Relaxed structures from a DFT study of Co at the Σ9 (114)[1-10] symmetric tilt grain boundary in fcc Cu

They can include metastable forms and reference structures, such as a clean host or a free molecule. Learned potentials proposed many of the starting structures, and made any amorphous part.

A bicrystal and its third vector (CoCu215, net moment 1.8 μB), relaxed in r2SCAN:
216
Lattice="10.1135 0 0 5.0567 10.727 -0.0017 0 -0.0037 22.9149" pbc="T T T"
Cu 5.693 7.975 0.037
Cu 8.221 7.975 0.037
Cu 10.75 7.974 0.037
Cu 13.278 7.974 0.037
Cu 3.164 4.627 0.598
Cu 5.693 4.626 0.598
Cu 8.221 4.627 0.598
Cu 10.75 4.627 0.598
Cu 0.636 0.574 1.012
Cu 3.165 0.573 1.012
Cu 5.693 0.573 1.013
Cu 8.221 0.573 1.013
Cu 4.428 6.586 1.576
Cu 6.957 6.585 1.575
Cu 9.485 6.586 1.576
Cu 12.014 6.585 1.576
Cu 4.428 9.203 2.002
Cu 6.957 9.203 2.002
Cu 9.485 9.203 2.002
Cu 12.014 9.203 2.002
Cu 3.165 2.735 2.141
Cu 5.693 2.735 2.141
Cu 8.22 2.735 2.141
Cu 10.749 2.735 2.141
Cu 3.165 5.022 3.017
Cu 5.693 5.022 3.016
Cu 8.221 5.022 3.016
Cu 10.749 5.022 3.017
Cu 1.9 0.825 3.149
Cu 4.429 0.824 3.15
Cu 6.957 0.824 3.15
Cu 9.485 0.824 3.15
Cu 5.693 7.458 3.56
Cu 8.221 7.458 3.56
Cu 10.75 7.459 3.561
Cu 13.277 7.459 3.561
Cu 1.9 3.253 4.212
Cu 4.429 3.252 4.213
Cu 6.957 3.253 4.215
Cu 9.484 3.252 4.213
Cu 5.693 9.752 4.289
Cu 8.221 9.753 4.289
Cu 10.75 9.752 4.29
Cu 13.277 9.752 4.29
Cu 4.429 5.73 5.027
Cu 6.957 5.73 5.026
Cu 9.484 5.731 5.027
Cu 12.014 5.731 5.027
Cu 3.164 1.401 5.229
Cu 5.692 1.401 5.23
Cu 8.221 1.401 5.23
Cu 10.749 1.401 5.229
Cu 4.43 8.042 5.726
Cu 6.957 8.041 5.727
Cu 9.483 8.042 5.726
Cu 12.014 8.041 5.731
Cu 3.165 3.953 6.224
Cu 5.692 3.956 6.228
Cu 8.222 3.956 6.228
Cu 10.749 3.954 6.224
Cu 6.957 10.353 6.429
Cu 9.485 10.353 6.429
Cu 12.013 10.355 6.428
Cu 14.542 10.353 6.429
Cu 1.9 2.102 7.243
Cu 4.428 2.104 7.243
Cu 6.957 2.104 7.243
Cu 9.486 2.104 7.243
Cu 3.167 6.33 7.164
Cu 5.695 6.33 7.165
Cu 8.219 6.33 7.165
Cu 10.747 6.33 7.164
Cu 5.694 8.625 7.894
Cu 8.219 8.625 7.894
Cu 10.747 8.627 7.892
Cu 13.28 8.627 7.892
Cu 4.427 4.533 8.31
Cu 6.957 4.531 8.308
Cu 9.487 4.533 8.309
Cu 12.014 4.529 8.303
Cu 0.635 0.333 8.441
Cu 3.164 0.333 8.441
Cu 5.692 0.335 8.441
Cu 8.222 0.335 8.441
Cu 3.164 2.621 9.317
Cu 5.692 2.62 9.316
Cu 8.221 2.62 9.316
Cu 10.75 2.621 9.317
Co 12.013 6.891 9.416
Cu 4.433 6.879 9.453
Cu 6.957 6.879 9.455
Cu 9.48 6.879 9.454
Cu 6.957 9.496 9.882
Cu 9.487 9.493 9.882
Cu 12.014 9.498 9.881
Cu 14.539 9.493 9.882
Cu 3.16 4.786 10.446
Cu 5.692 4.782 10.445
Cu 8.222 4.782 10.445
Cu 10.754 4.787 10.446
Cu 0.634 0.728 10.859
Cu 3.166 0.728 10.859
Cu 5.693 0.73 10.86
Cu 8.22 0.73 10.86
Cu 5.692 8.105 11.42
Cu 8.221 8.105 11.42
Cu 10.753 8.095 11.416
Cu 13.274 8.095 11.416
Cu 1.9 2.742 11.497
Cu 4.428 2.745 11.495
Cu 6.957 2.746 11.495
Cu 9.486 2.746 11.495
Cu 4.429 6.087 12.06
Cu 6.957 6.089 12.057
Cu 9.485 6.087 12.06
Cu 12.014 6.081 12.076
Cu 6.957 10.143 12.469
Cu 9.486 10.141 12.469
Cu 12.013 10.141 12.47
Cu 14.541 10.141 12.469
Cu 3.165 4.126 13.04
Cu 5.692 4.13 13.036
Cu 8.221 4.13 13.036
Cu 10.749 4.126 13.04
Cu 3.164 1.511 13.461
Cu 5.692 1.513 13.459
Cu 8.221 1.513 13.459
Cu 10.749 1.511 13.461
Cu 4.428 7.98 13.6
Cu 6.957 7.98 13.599
Cu 9.486 7.98 13.6
Cu 12.013 7.979 13.601
Cu 4.427 5.693 14.479
Cu 6.957 5.693 14.477
Cu 9.486 5.693 14.479
Cu 12.013 5.69 14.487
Cu 5.693 9.891 14.607
Cu 8.221 9.891 14.607
Cu 10.75 9.891 14.606
Cu 13.277 9.891 14.606
Cu 1.9 3.255 15.024
Cu 4.429 3.255 15.022
Cu 6.957 3.257 15.02
Cu 9.484 3.255 15.022
Cu 1.9 0.961 15.749
Cu 4.429 0.962 15.748
Cu 6.957 0.963 15.748
Cu 9.485 0.962 15.748
Cu 5.693 7.462 15.673
Cu 8.221 7.462 15.673
Cu 10.749 7.463 15.674
Cu 13.278 7.463 15.674
Cu 3.166 4.982 16.491
Cu 5.693 4.983 16.487
Cu 8.221 4.983 16.487
Cu 10.748 4.982 16.491
Cu 4.429 9.314 16.687
Cu 6.957 9.314 16.688
Cu 9.485 9.314 16.687
Cu 12.014 9.315 16.687
Cu 3.165 2.671 17.188
Cu 5.693 2.672 17.188
Cu 8.221 2.672 17.188
Cu 10.749 2.671 17.188
Cu 4.429 6.758 17.685
Cu 6.957 6.758 17.686
Cu 9.485 6.758 17.685
Cu 12.013 6.757 17.686
Cu 0.636 0.361 17.888
Cu 3.164 0.361 17.888
Cu 5.692 0.362 17.887
Cu 8.221 0.362 17.887
Cu 4.429 4.382 18.627
Cu 6.957 4.383 18.625
Cu 9.484 4.382 18.627
Cu 12.014 4.381 18.627
Cu 5.693 8.61 18.7
Cu 8.221 8.61 18.7
Cu 10.749 8.61 18.699
Cu 13.278 8.61 18.699
Cu 1.9 2.088 19.355
Cu 4.428 2.088 19.355
Cu 6.957 2.089 19.354
Cu 9.485 2.088 19.354
Cu 3.164 6.181 19.765
Cu 5.693 6.182 19.765
Cu 8.221 6.182 19.765
Cu 10.749 6.181 19.765
Cu 6.957 10.379 19.898
Cu 9.485 10.378 19.897
Cu 12.014 10.379 19.896
Cu 14.542 10.379 19.897
Cu 4.428 8.092 20.773
Cu 6.957 8.092 20.773
Cu 9.485 8.092 20.773
Cu 12.014 8.093 20.772
Cu 3.164 3.832 20.913
Cu 5.693 3.833 20.913
Cu 8.221 3.833 20.913
Cu 10.749 3.832 20.913
Cu 0.636 1.214 21.339
Cu 3.165 1.214 21.339
Cu 5.693 1.214 21.339
Cu 8.221 1.214 21.339
Cu 4.429 5.93 21.902
Cu 6.957 5.93 21.901
Cu 9.485 5.93 21.902
Cu 12.014 5.93 21.901
Cu 6.957 9.983 22.316
Cu 9.485 9.982 22.316
Cu 12.014 9.982 22.316
Cu 14.542 9.982 22.316
Cu 1.9 2.604 22.876
Cu 4.429 2.604 22.876
Cu 6.957 2.604 22.877
Cu 9.485 2.604 22.877

A bicrystal and its third vector (CoCu53, net moment 1.8 μB), relaxed in r2SCAN:
54
Lattice="2.5284 0 0.0013 0 10.727 -0.001 0.012 -0.0022 22.9466" pbc="T T T"
Cu 0.636 7.979 0.032
Cu 0.635 4.629 0.596
Cu 0.637 0.574 1.015
Cu 1.901 6.589 1.574
Cu 1.9 9.205 2.001
Cu 0.638 2.739 2.146
Cu 0.64 5.025 3.016
Cu 1.901 0.828 3.154
Cu 0.636 7.46 3.56
Cu 1.904 3.259 4.221
Cu 0.635 9.754 4.29
Cu 1.906 5.73 5.029
Cu 0.639 1.406 5.235
Cu 1.896 8.043 5.727
Cu 0.643 3.957 6.24
Cu 1.899 10.356 6.43
Cu 0.64 6.33 7.17
Cu 1.907 2.105 7.254
Cu 0.623 8.624 7.893
Cu 1.913 4.54 8.33
Cu 0.639 0.33 8.445
Cu 0.647 2.614 9.329
Co 1.803 6.88 9.477
Cu 1.908 9.48 9.881
Cu 0.652 4.77 10.472
Cu 0.654 0.714 10.863
Cu 1.919 2.727 11.514
Cu 0.648 8.132 11.455
Cu 1.929 6.104 12.069
Cu 1.918 10.165 12.502
Cu 0.656 4.135 13.046
Cu 0.656 1.524 13.486
Cu 1.916 7.991 13.626
Cu 1.917 5.699 14.49
Cu 0.654 9.898 14.633
Cu 1.921 3.266 15.038
Cu 0.654 7.465 15.697
Cu 1.919 0.972 15.771
Cu 0.655 4.991 16.505
Cu 1.919 9.32 16.712
Cu 0.657 2.681 17.209
Cu 1.92 6.764 17.712
Cu 0.656 0.37 17.912
Cu 1.921 4.39 18.65
Cu 0.656 8.618 18.727
Cu 1.921 2.097 19.38
Cu 0.657 6.188 19.795
Cu 1.92 10.388 19.924
Cu 1.921 8.101 20.8
Cu 0.658 3.837 20.942
Cu 0.658 1.224 21.367
Cu 1.923 5.936 21.931
Cu 1.925 9.992 22.344
Cu 1.924 2.608 22.913
